Relaxed structures: P63/mmc NbSe2(0001) on P63mc CdS(10-10)

8 cells of NbSe2(0001) on 3 of CdS(10-10), with [11-20] along [0001]; the film is strained by +3.7% and −2.5% in the plane and −0.3% along its normal. The learned potential PET-MAD placed the film on the substrate, for up to three pairs of terminations. DFT then relaxed up to 6 Å on each side of the interface, with the rest of the substrate held and the rest of the film rigid, and the same atoms of each slab alone.

The interface (36 Cd, 16 Nb, 36 S and 32 Se atoms), relaxed in r2SCAN+rVV10:
120
Lattice="0 6.7608 0 -12.4477 0 0 0 0 44.8" pbc="T T F"
S -10.373 4.019 6.636
S -6.224 4.019 6.636
S -2.075 4.019 6.636
Cd -10.37 6.305 7.388
Cd -6.221 6.305 7.388
Cd -2.071 6.305 7.388
Cd -8.298 3.365 7.876
Cd -4.149 3.365 7.876
Cd 0 3.365 7.876
S -12.446 0.775 8.024
S -8.297 0.775 8.024
S -4.147 0.775 8.024
S -8.298 4.176 10.341
S -4.149 4.176 10.341
S 0 4.176 10.341
Cd -8.298 6.713 10.444
Cd -4.149 6.713 10.444
Cd 0 6.713 10.444
S -10.373 0.842 11.568
S -6.224 0.842 11.568
S -2.075 0.842 11.568
Cd -10.373 3.383 11.568
Cd -6.224 3.383 11.568
Cd -2.075 3.383 11.568
Cd -10.373 0.003 13.963
Cd -6.224 0.003 13.963
Cd -2.075 0.003 13.963
S -10.373 4.223 13.963
S -6.224 4.223 13.963
S -2.075 4.223 13.963
S -8.299 0.842 15.161
S -4.149 0.842 15.161
S 0 0.842 15.161
Cd -8.299 3.383 15.161
Cd -4.149 3.383 15.161
Cd 0 3.383 15.161
Cd -8.299 0.003 17.557
Cd -4.149 0.003 17.557
Cd 0 0.003 17.557
S -8.299 4.223 17.557
S -4.149 4.223 17.557
S 0 4.223 17.557
S -10.373 0.842 18.755
S -6.224 0.842 18.755
S -2.075 0.842 18.755
Cd -10.373 3.383 18.755
Cd -6.224 3.383 18.755
Cd -2.075 3.383 18.755
Cd -10.373 0.003 21.15
Cd -6.224 0.003 21.15
Cd -2.075 0.003 21.15
S -10.373 4.223 21.15
S -6.224 4.223 21.15
S -2.075 4.223 21.15
S -12.446 0.858 22.271
S -8.289 0.859 22.314
S -4.153 0.85 22.327
Cd -0.002 3.389 22.326
Cd -8.29 3.402 22.36
Cd -4.155 3.39 22.351
Cd -12.406 0.019 24.658
Cd -8.28 0.052 24.72
Cd -4.092 0.065 24.747
S -12.434 4.22 24.734
S -8.259 4.245 24.786
S -4.133 4.254 24.764
Cd -10.357 3.139 25.604
Cd -2.064 3.141 25.626
S -10.358 0.721 25.867
S -1.994 0.72 25.883
S -6.196 0.828 25.926
Cd -6.187 3.325 25.89
Se -9.016 2.5 28.598
Se -5.887 4.169 28.618
Se -9.004 5.884 28.604
Se -2.746 5.854 28.619
Se -12.084 0.812 28.673
Se -2.772 2.548 28.655
Se -12.096 4.185 28.68
Se -5.867 0.799 28.778
Nb -9.988 0.8 30.308
Nb -3.728 0.768 30.293
Nb -0.742 2.442 30.321
Nb -7.032 2.507 30.289
Nb -9.987 4.2 30.297
Nb -3.823 4.242 30.32
Nb -7.013 5.853 30.286
Nb -0.754 5.945 30.309
Se -5.863 0.808 31.931
Se -12.087 4.195 31.906
Se -5.893 4.182 31.918
Se -12.068 0.81 31.973
Se -8.998 2.498 31.984
Se -2.778 2.516 31.961
Se -8.985 5.884 31.988
Se -2.759 5.873 32.008
Se -7.876 0.812 34.987
Se -1.652 0.812 34.987
Se -10.988 2.502 34.987
Se -4.764 2.502 34.987
Se -7.876 4.192 34.987
Se -1.652 4.192 34.987
Se -10.988 5.883 34.987
Se -4.764 5.883 34.987
Nb -9.923 0.814 36.622
Nb -3.699 0.814 36.622
Nb -6.811 2.504 36.622
Nb -0.587 2.504 36.622
Nb -9.923 4.194 36.622
Nb -3.699 4.194 36.622
Nb -6.811 5.884 36.622
Nb -0.587 5.884 36.622
Se -7.875 0.812 38.281
Se -1.651 0.812 38.281
Se -10.987 2.503 38.281
Se -4.763 2.503 38.281
Se -7.875 4.193 38.281
Se -1.651 4.193 38.281
Se -10.987 5.883 38.281
Se -4.763 5.883 38.281

The strained slab of P63/mmc NbSe2(0001) alone (16 Nb and 32 Se atoms), relaxed in r2SCAN+rVV10:
48
Lattice="0 6.7608 0 -12.4477 0 0 0 0 23.04" pbc="T T F"
Se -12.072 0.832 6.7
Se -5.848 0.832 6.7
Se -8.96 2.522 6.7
Se -2.736 2.522 6.7
Se -12.072 4.212 6.7
Se -5.848 4.212 6.7
Se -8.96 5.902 6.7
Se -2.736 5.902 6.7
Nb -10.018 0.832 8.364
Nb -3.794 0.832 8.364
Nb -6.906 2.522 8.364
Nb -0.682 2.522 8.364
Nb -10.018 4.212 8.364
Nb -3.794 4.212 8.364
Nb -6.906 5.902 8.364
Nb -0.682 5.902 8.364
Se -12.071 0.832 10.013
Se -5.847 0.832 10.013
Se -8.959 2.522 10.013
Se -2.735 2.522 10.013
Se -12.071 4.212 10.013
Se -5.847 4.212 10.013
Se -8.959 5.902 10.013
Se -2.735 5.902 10.013
Se -7.879 0.828 12.986
Se -1.655 0.828 12.986
Se -10.991 2.518 12.986
Se -4.767 2.518 12.986
Se -7.879 4.208 12.986
Se -1.655 4.208 12.986
Se -10.991 5.899 12.986
Se -4.767 5.899 12.986
Nb -9.925 0.83 14.621
Nb -3.701 0.83 14.621
Nb -6.813 2.52 14.621
Nb -0.589 2.52 14.621
Nb -9.925 4.21 14.621
Nb -3.701 4.21 14.621
Nb -6.813 5.9 14.621
Nb -0.589 5.9 14.621
Se -7.878 0.828 16.28
Se -1.654 0.828 16.28
Se -10.989 2.518 16.28
Se -4.766 2.518 16.28
Se -7.878 4.209 16.28
Se -1.654 4.209 16.28
Se -10.989 5.899 16.28
Se -4.766 5.899 16.28
